Relaxed structures: Ni3Sn2 with Au on 6 of 12 Ni sites and Zn on 3 of 8 Sn sites

The cell and atoms relaxed within their starting symmetry. The learned potential PET-MAD chose the sites of any additives.

The crystal (Au6Ni6Sn5Zn3), relaxed in r2SCAN:
{"group": "Pm", "cell": {"a": 7.346, "b": 5.414, "c": 8.385, "beta": 91.13}, "sites": [["Au", "2c", 0.2377, 0.2506, 0.6396], ["Au", "2c", 0.2466, 0.2522, 0.1094], ["Au", "2c", 0.7579, 0.2516, 0.8841], ["Ni", "1a", 0.4201, 0, 0.8741], ["Ni", "1a", 0.9059, 0, 0.627], ["Ni", "1b", 0.1061, 0.5, 0.3707], ["Ni", "1b", 0.5919, 0.5, 0.1252], ["Ni", "2c", 0.7548, 0.2556, 0.3748], ["Sn", "1a", 0.0526, 0, 0.3501], ["Sn", "1a", 0.5713, 0, 0.5874], ["Sn", "1a", 0.6077, 0, 0.1465], ["Sn", "1b", 0.4529, 0.5, 0.3982], ["Sn", "1b", 0.8911, 0.5, 0.6152], ["Zn", "1a", 0.0765, 0, 0.8817], ["Zn", "1b", 0.4136, 0.5, 0.8713], ["Zn", "1b", 0.9164, 0.5, 0.1367]]}
